Relaxed crystal structures

Ni2Mn3F10 (C2/m), relaxed in PBE:
{"group": "C2/m", "cell": {"a": 5.183, "b": 15.666, "c": 4.575, "beta": 90.13}, "sites": [["Mn", "2a", 0, 0, 0], ["Mn", "4g", 0, 0.1994, 0], ["Ni", "4h", 0, 0.3988, 0.5], ["F", "4i", 0.3289, 0, 0.2813], ["F", "8j", 0.8206, 0.1004, 0.2348], ["F", "8j", 0.34, 0.198, 0.249]]}

NiMnFeF6 (P312), relaxed in PBE:
{"group": "P312", "cell": {"a": 5.258, "c": 4.585}, "sites": [["Ni", "1a", 0, 0, 0], ["Mn", "1d", "1/3", "2/3", 0.5], ["Fe", "1f", "2/3", "1/3", 0.5], ["F", "6l", 0.3275, 0.0048, 0.2539]]}

NiFe2O2F4 (C2/m), relaxed in PBE:
{"group": "C2/m", "cell": {"a": 4.986, "b": 9.015, "c": 4.505, "beta": 93.66}, "sites": [["Ni", "2a", 0, 0, 0], ["Fe", "4h", 0, 0.3559, 0.5], ["O", "4i", 0.3224, 0, 0.2597], ["F", "8j", 0.8319, 0.1723, 0.2597]]}
